Relaxed surfaces of Ni2GeSi (P21/m)

Miller indices refer to the conventional cell with roughly a = 5.3 Å, b = 3.4 Å, c = 5.7 Å, beta = 91.0°. A slab's termination, or an adsorbate's site, needn't be the most stable one. Unless it was free, the lattice is the bulk crystal's, which may come from another functional.

A (011) slab (6 Ge, 12 Ni and 6 Si atoms), relaxed in RPBE:
24
Lattice="5.3214 0 0 -0.0035 6.7567 0 0 0 21.8991" pbc="T T F"
Ge 4.408 4.009 6.95
Si 3.624 0.638 7.31
Ni 0.021 1.963 7.975
Ni 2.721 5.403 7.996
Ni 2.726 2.608 8.135
Ni 5.252 6.077 8.236
Si 1.673 0.634 8.907
Ge 0.995 4.045 8.898
Ge 4.281 2.529 10.003
Si 3.673 5.885 10.018
Ni 0.053 0.472 10.745
Ni 2.637 3.984 10.867
Ni 2.681 1.028 11.033
Ni 5.265 4.54 11.154
Ge 1.037 2.483 11.896
Si 1.641 5.883 11.882
Ge 4.323 0.967 13.001
Si 3.645 4.378 12.992
Ni 0.062 5.691 13.663
Ni 2.592 2.404 13.764
Ni 5.297 3.048 13.924
Ni 2.594 6.365 13.903
Si 1.694 4.374 14.589
Ge 0.91 1.003 14.949

A (011) slab with H added as an adsorbate (12 Ge, 1 H, 24 Ni and 12 Si atoms), relaxed in RPBE with the first 24 atoms held:
49
Lattice="5.3179 6.7567 0 -5.3249 6.7567 0 0 0 21.8991" pbc="T T F"
Ge -0.914 4.009 5.7
Ge -0.917 10.765 5.7
Si -1.701 7.395 6.06
Si 3.62 7.395 6.06
Ni 0.021 1.963 6.725
Ni -2.601 5.403 6.746
Ni 2.721 5.403 6.746
Ni 0.018 8.72 6.725
Ni -2.599 9.364 6.885
Ni 2.722 9.364 6.885
Ni -0.069 6.077 6.986
Ni -0.073 12.834 6.986
Ge 0.995 4.045 7.648
Ge 0.992 10.801 7.648
Si -3.652 7.391 7.657
Si 1.67 7.391 7.657
Ge -1.041 2.529 8.753
Si -1.648 5.885 8.768
Si 3.673 5.885 8.768
Ge -1.044 9.285 8.753
Ni 0.053 0.472 9.495
Ni 0.049 7.229 9.495
Ni -2.685 3.984 9.617
Ni 2.637 3.984 9.617
Ni -2.639 7.775 9.793
Ni 2.678 7.781 9.791
Ni -0.06 4.538 9.88
Ni -0.064 11.29 9.909
Ge 1.036 2.485 10.635
Si -3.684 5.876 10.633
Si 1.632 5.881 10.615
Ge 1.026 9.239 10.637
Si -1.64 4.377 11.75
Ge -0.982 7.682 11.754
Ge 4.347 7.721 11.757
Si -1.713 11.119 11.779
Ni 0.048 12.43 12.418
Ni 0.113 5.669 12.456
Ni -2.72 9.129 12.462
Ni 2.602 9.156 12.473
Ni 2.608 6.355 12.602
Ni 0.003 3.037 12.677
Ni -2.727 6.348 12.654
Ni -0.034 9.783 12.671
Si 1.689 11.112 13.304
Si 1.719 4.328 13.498
Ge 0.933 7.731 13.666
Ge -4.385 7.777 13.69
H 2.123 4.382 14.951

A (011) slab with H added as an adsorbate (12 Ge, 1 H, 24 Ni and 12 Si atoms), relaxed in RPBE with the first 24 atoms held:
49
Lattice="5.3179 6.7567 0 -5.3249 6.7567 0 0 0 21.8991" pbc="T T F"
Ge -0.914 4.009 5.7
Ge -0.917 10.765 5.7
Si -1.701 7.395 6.06
Si 3.62 7.395 6.06
Ni 0.021 1.963 6.725
Ni -2.601 5.403 6.746
Ni 2.721 5.403 6.746
Ni 0.018 8.72 6.725
Ni -2.599 9.364 6.885
Ni 2.722 9.364 6.885
Ni -0.069 6.077 6.986
Ni -0.073 12.834 6.986
Ge 0.995 4.045 7.648
Ge 0.992 10.801 7.648
Si -3.652 7.391 7.657
Si 1.67 7.391 7.657
Ge -1.041 2.529 8.753
Si -1.648 5.885 8.768
Si 3.673 5.885 8.768
Ge -1.044 9.285 8.753
Ni 0.053 0.472 9.495
Ni 0.049 7.229 9.495
Ni -2.685 3.984 9.617
Ni 2.637 3.984 9.617
Ni -2.65 7.78 9.779
Ni 2.678 7.778 9.794
Ni -0.069 4.529 9.922
Ni -0.061 11.293 9.907
Si -3.685 5.885 10.64
Si 1.645 5.867 10.623
Ge 1.038 9.249 10.623
Ge 1.042 2.48 10.657
Ge 4.304 7.724 11.748
Si -1.697 11.128 11.744
Si -1.698 4.37 11.76
Ge -1.005 7.718 11.772
Ni 0.059 5.681 12.419
Ni 0.043 12.445 12.418
Ni -2.734 9.15 12.525
Ni 2.57 9.166 12.568
Ni -0.023 9.807 12.648
Ni -0.036 3.044 12.678
Ni 2.603 6.332 12.659
Ni -2.734 6.363 12.663
Si 1.686 4.361 13.354
Si 1.674 11.137 13.36
Ge 0.951 7.718 13.644
Ge -4.429 7.754 13.703
H 0.414 7.711 15.109

A (011) slab with S added as an adsorbate (12 Ge, 24 Ni, 1 S and 12 Si atoms), relaxed in RPBE with the first 24 atoms held:
49
Lattice="5.3179 6.7567 0 -5.3249 6.7567 0 0 0 21.8991" pbc="T T F"
Ge -0.914 4.009 5.7
Ge -0.917 10.765 5.7
Si -1.701 7.395 6.06
Si 3.62 7.395 6.06
Ni 0.021 1.963 6.725
Ni -2.601 5.403 6.746
Ni 2.721 5.403 6.746
Ni 0.018 8.72 6.725
Ni -2.599 9.364 6.885
Ni 2.722 9.364 6.885
Ni -0.069 6.077 6.986
Ni -0.073 12.834 6.986
Ge 0.995 4.045 7.648
Ge 0.992 10.801 7.648
Si -3.652 7.391 7.657
Si 1.67 7.391 7.657
Ge -1.041 2.529 8.753
Si -1.648 5.885 8.768
Si 3.673 5.885 8.768
Ge -1.044 9.285 8.753
Ni 0.053 0.472 9.495
Ni 0.049 7.229 9.495
Ni -2.685 3.984 9.617
Ni 2.637 3.984 9.617
Ni -2.646 7.792 9.766
Ni 2.674 7.798 9.771
Ni -0.051 4.533 9.869
Ni -0.054 11.291 9.879
Si -3.673 5.886 10.609
Si 1.662 5.885 10.622
Ge 1.051 2.486 10.672
Ge 1.026 9.238 10.663
Si -1.663 4.363 11.735
Si -1.703 11.143 11.745
Ge -1.017 7.753 11.763
Ge 4.331 7.766 11.757
Ni 0.059 5.709 12.32
Ni 0.061 12.469 12.36
Ni 2.568 9.169 12.524
Ni -2.73 6.374 12.631
Ni 2.646 6.375 12.627
Ni -2.735 9.203 12.568
Ni -0.007 3.065 12.708
Ni -0.059 9.82 12.663
Si 1.669 11.139 13.271
Si 1.649 4.431 13.46
Ge -4.401 7.774 13.677
Ge 0.913 7.597 13.794
S 2.443 5.691 14.981

A (011) slab with S added as an adsorbate (12 Ge, 24 Ni, 1 S and 12 Si atoms), relaxed in RPBE with the first 24 atoms held:
49
Lattice="5.3179 6.7567 0 -5.3249 6.7567 0 0 0 21.8991" pbc="T T F"
Ge -0.914 4.009 5.7
Ge -0.917 10.765 5.7
Si -1.701 7.395 6.06
Si 3.62 7.395 6.06
Ni 0.021 1.963 6.725
Ni -2.601 5.403 6.746
Ni 2.721 5.403 6.746
Ni 0.018 8.72 6.725
Ni -2.599 9.364 6.885
Ni 2.722 9.364 6.885
Ni -0.069 6.077 6.986
Ni -0.073 12.834 6.986
Ge 0.995 4.045 7.648
Ge 0.992 10.801 7.648
Si -3.652 7.391 7.657
Si 1.67 7.391 7.657
Ge -1.041 2.529 8.753
Si -1.648 5.885 8.768
Si 3.673 5.885 8.768
Ge -1.044 9.285 8.753
Ni 0.053 0.472 9.495
Ni 0.049 7.229 9.495
Ni -2.685 3.984 9.617
Ni 2.637 3.984 9.617
Ni -2.647 7.786 9.799
Ni 2.681 7.762 9.796
Ni -0.049 4.547 9.885
Ni -0.044 11.288 9.879
Si -3.68 5.888 10.629
Ge 1.032 9.222 10.633
Ge 1.033 2.508 10.699
Si 1.615 5.873 10.686
Si -1.646 4.332 11.684
Si -1.657 11.105 11.72
Ge -0.963 7.673 11.774
Ge 4.359 7.68 11.76
Ni 2.62 9.124 12.45
Ni 0.089 12.402 12.412
Ni 0.048 5.622 12.542
Ni -2.692 9.146 12.523
Ni -2.684 6.303 12.635
Ni 2.642 6.3 12.665
Ni -0.007 9.764 12.668
Ni -0.039 2.995 12.77
Si 1.726 11.074 13.316
Si 1.855 4.322 13.559
Ge -4.325 7.708 13.683
Ge 0.991 7.724 13.691
S -0.036 4.4 14.579

A (011) slab with S added as an adsorbate (12 Ge, 24 Ni, 1 S and 12 Si atoms), relaxed in RPBE with the first 24 atoms held:
49
Lattice="5.3179 6.7567 0 -5.3249 6.7567 0 0 0 21.8991" pbc="T T F"
Ge -0.914 4.009 5.7
Ge -0.917 10.765 5.7
Si -1.701 7.395 6.06
Si 3.62 7.395 6.06
Ni 0.021 1.963 6.725
Ni -2.601 5.403 6.746
Ni 2.721 5.403 6.746
Ni 0.018 8.72 6.725
Ni -2.599 9.364 6.885
Ni 2.722 9.364 6.885
Ni -0.069 6.077 6.986
Ni -0.073 12.834 6.986
Ge 0.995 4.045 7.648
Ge 0.992 10.801 7.648
Si -3.652 7.391 7.657
Si 1.67 7.391 7.657
Ge -1.041 2.529 8.753
Si -1.648 5.885 8.768
Si 3.673 5.885 8.768
Ge -1.044 9.285 8.753
Ni 0.053 0.472 9.495
Ni 0.049 7.229 9.495
Ni -2.685 3.984 9.617
Ni 2.637 3.984 9.617
Ni -2.665 7.779 9.772
Ni 2.666 7.777 9.769
Ni -0.054 4.511 9.909
Ni -0.065 11.291 9.931
Si 1.629 5.871 10.638
Ge 1.037 9.245 10.645
Si -3.684 5.893 10.711
Ge 1.107 2.489 10.767
Si -1.681 4.335 11.745
Ge -1.035 7.681 11.672
Ge 4.3 7.684 11.712
Si -1.711 11.079 11.776
Ni 0.041 5.664 12.412
Ni 2.565 9.119 12.512
Ni 0.011 12.425 12.488
Ni -0.068 2.993 12.731
Ni 2.576 6.318 12.66
Ni -0.056 9.741 12.677
Ni -2.684 6.289 12.778
Ni -2.679 9.126 12.77
Si 1.643 11.076 13.302
Si 1.638 4.337 13.365
Ge 0.88 7.703 13.665
Ge 0.638 0.934 13.995
S -2.431 7.699 14.544

A (001) slab (4 Ge, 8 Ni and 4 Si atoms), relaxed in RPBE:
16
Lattice="3.4335 0 0 0 5.3214 0 0 0 24.5828" pbc="T T F"
Ge 0.858 0.943 7.028
Ni 2.575 2.578 7.767
Ni 2.575 5.249 8.369
Si 0.858 3.649 8.852
Si 2.575 1.656 9.864
Ni 0.858 0.051 10.431
Ni 0.858 2.662 11.103
Ge 2.575 4.315 11.771
Ge 0.858 1.003 12.811
Ni 2.575 2.656 13.479
Ni 2.575 5.267 14.152
Si 0.858 3.662 14.719
Si 2.575 1.669 15.731
Ni 0.858 0.069 16.214
Ni 0.858 2.74 16.816
Ge 2.575 4.375 17.554

A (001) slab with H added as an adsorbate (8 Ge, 1 H, 16 Ni and 8 Si atoms), relaxed in RPBE with the first 16 atoms held:
33
Lattice="3.4335 5.3214 0 -3.4335 5.3214 0 0 0 24.5828" pbc="T T F"
Ge -2.575 6.264 5.778
Ge 0.858 6.264 5.778
Ni -0.858 2.578 6.517
Ni -0.858 7.9 6.517
Ni -0.858 5.249 7.119
Ni 2.575 5.249 7.119
Si 0.858 3.649 7.602
Si 0.858 8.97 7.602
Si -0.858 1.656 8.614
Si -0.858 6.978 8.614
Ni -2.575 5.372 9.181
Ni 0.858 5.372 9.181
Ni 0.858 2.662 9.853
Ni 0.858 7.983 9.853
Ge -0.858 4.315 10.521
Ge 2.575 4.315 10.521
Ge -2.582 6.326 11.559
Ge 0.865 6.326 11.559
Ni -0.858 2.649 12.248
Ni -0.858 7.998 12.25
Ni -0.858 5.232 12.886
Ni 2.575 5.313 12.92
Si 0.847 3.669 13.474
Si 0.87 8.991 13.474
Si -0.858 6.948 14.389
Si -0.858 1.67 14.602
Ni -2.506 5.385 15.003
Ni 0.79 5.385 15.003
Ni 1.031 2.76 15.595
Ni 0.685 8.081 15.595
Ge -0.858 4.096 16.252
Ge 2.575 4.524 16.392
H 2.575 4.923 17.906

A (001) slab with H added as an adsorbate (8 Ge, 1 H, 16 Ni and 8 Si atoms), relaxed in RPBE with the first 16 atoms held:
33
Lattice="3.4335 5.3214 0 -3.4335 5.3214 0 0 0 24.5828" pbc="T T F"
Ge -2.575 6.264 5.778
Ge 0.858 6.264 5.778
Ni -0.858 2.578 6.517
Ni -0.858 7.9 6.517
Ni -0.858 5.249 7.119
Ni 2.575 5.249 7.119
Si 0.858 3.649 7.602
Si 0.858 8.97 7.602
Si -0.858 1.656 8.614
Si -0.858 6.978 8.614
Ni -2.575 5.372 9.181
Ni 0.858 5.372 9.181
Ni 0.858 2.662 9.853
Ni 0.858 7.983 9.853
Ge -0.858 4.315 10.521
Ge 2.575 4.315 10.521
Ge -2.575 6.333 11.562
Ge 0.858 6.313 11.563
Ni -0.879 2.658 12.228
Ni -0.837 7.979 12.228
Ni -0.868 5.263 12.921
Ni 2.585 5.263 12.921
Si 0.858 3.628 13.476
Si 0.858 8.999 13.505
Si -0.912 1.688 14.436
Si -0.804 7.009 14.436
Ni 0.858 5.334 14.983
Ni -2.575 5.417 15.07
Ni 0.858 2.603 15.596
Ni 0.858 8.073 15.604
Ge -0.806 4.271 16.34
Ge 2.523 4.271 16.34
H -2.575 6.431 16.351

A (001) slab with S added as an adsorbate (8 Ge, 16 Ni, 1 S and 8 Si atoms), relaxed in RPBE with the first 16 atoms held:
33
Lattice="3.4335 5.3214 0 -3.4335 5.3214 0 0 0 24.5828" pbc="T T F"
Ge -2.575 6.264 5.778
Ge 0.858 6.264 5.778
Ni -0.858 2.578 6.517
Ni -0.858 7.9 6.517
Ni -0.858 5.249 7.119
Ni 2.575 5.249 7.119
Si 0.858 3.649 7.602
Si 0.858 8.97 7.602
Si -0.858 1.656 8.614
Si -0.858 6.978 8.614
Ni -2.575 5.372 9.181
Ni 0.858 5.372 9.181
Ni 0.858 2.662 9.853
Ni 0.858 7.983 9.853
Ge -0.858 4.315 10.521
Ge 2.575 4.315 10.521
Ge -2.575 6.325 11.562
Ge 0.858 6.325 11.562
Ni -0.858 2.661 12.235
Ni -0.858 7.976 12.236
Ni -0.858 5.213 12.889
Ni 2.575 5.286 12.905
Si 0.879 3.643 13.509
Si 0.837 8.964 13.509
Si -0.858 6.902 14.419
Si -0.858 1.751 14.467
Ni -2.641 5.395 14.991
Ni 0.924 5.395 14.991
Ni 0.969 2.691 15.63
Ni 0.748 8.013 15.63
Ge -0.858 4.241 16.053
Ge 2.575 4.762 16.67
S -0.858 7.861 17.276

A (001) slab with S added as an adsorbate (8 Ge, 16 Ni, 1 S and 8 Si atoms), relaxed in RPBE with the first 16 atoms held:
33
Lattice="3.4335 5.3214 0 -3.4335 5.3214 0 0 0 24.5828" pbc="T T F"
Ge -2.575 6.264 5.778
Ge 0.858 6.264 5.778
Ni -0.858 2.578 6.517
Ni -0.858 7.9 6.517
Ni -0.858 5.249 7.119
Ni 2.575 5.249 7.119
Si 0.858 3.649 7.602
Si 0.858 8.97 7.602
Si -0.858 1.656 8.614
Si -0.858 6.978 8.614
Ni -2.575 5.372 9.181
Ni 0.858 5.372 9.181
Ni 0.858 2.662 9.853
Ni 0.858 7.983 9.853
Ge -0.858 4.315 10.521
Ge 2.575 4.315 10.521
Ge -2.572 6.328 11.569
Ge 0.862 6.316 11.551
Ni -0.861 2.655 12.228
Ni -0.847 7.977 12.228
Ni -0.839 5.255 12.909
Ni 2.564 5.255 12.909
Si 0.862 3.619 13.528
Si 0.863 8.966 13.486
Si -0.916 1.675 14.43
Si -0.793 6.997 14.429
Ni -2.57 5.441 14.866
Ni 0.862 5.332 15.058
Ni 0.862 8.063 15.613
Ni 0.863 2.609 15.671
Ge -0.929 4.376 16.381
Ge 2.654 4.379 16.38
S -2.571 6.172 17.105

A (001) slab (8 Ge, 16 Ni and 8 Si atoms), relaxed in RPBE with the first 16 atoms held:
32
Lattice="3.4335 5.3214 0 -3.4335 5.3214 0 0 0 24.5828" pbc="T T F"
Ge -2.575 6.264 5.778
Ge 0.858 6.264 5.778
Ni -0.858 2.578 6.517
Ni -0.858 7.9 6.517
Ni -0.858 5.249 7.119
Ni 2.575 5.249 7.119
Si 0.858 3.649 7.602
Si 0.858 8.97 7.602
Si -0.858 1.656 8.614
Si -0.858 6.978 8.614
Ni -2.575 5.372 9.181
Ni 0.858 5.372 9.181
Ni 0.858 2.662 9.853
Ni 0.858 7.983 9.853
Ge -0.858 4.315 10.521
Ge 2.575 4.315 10.521
Ge -2.601 6.329 11.568
Ge 0.884 6.329 11.568
Ni -0.858 7.999 12.214
Ni -0.858 2.656 12.262
Ni -0.858 5.24 12.845
Ni 2.575 5.307 13.004
Si 0.848 3.681 13.486
Si 0.868 9.003 13.486
Si -0.858 7.009 14.33
Si -0.858 1.671 14.64
Ni -2.362 5.383 15.024
Ni 0.645 5.383 15.024
Ni 1.039 2.758 15.578
Ni 0.678 8.079 15.578
Ge 2.575 4.63 16.209
Ge -0.858 4.02 16.374
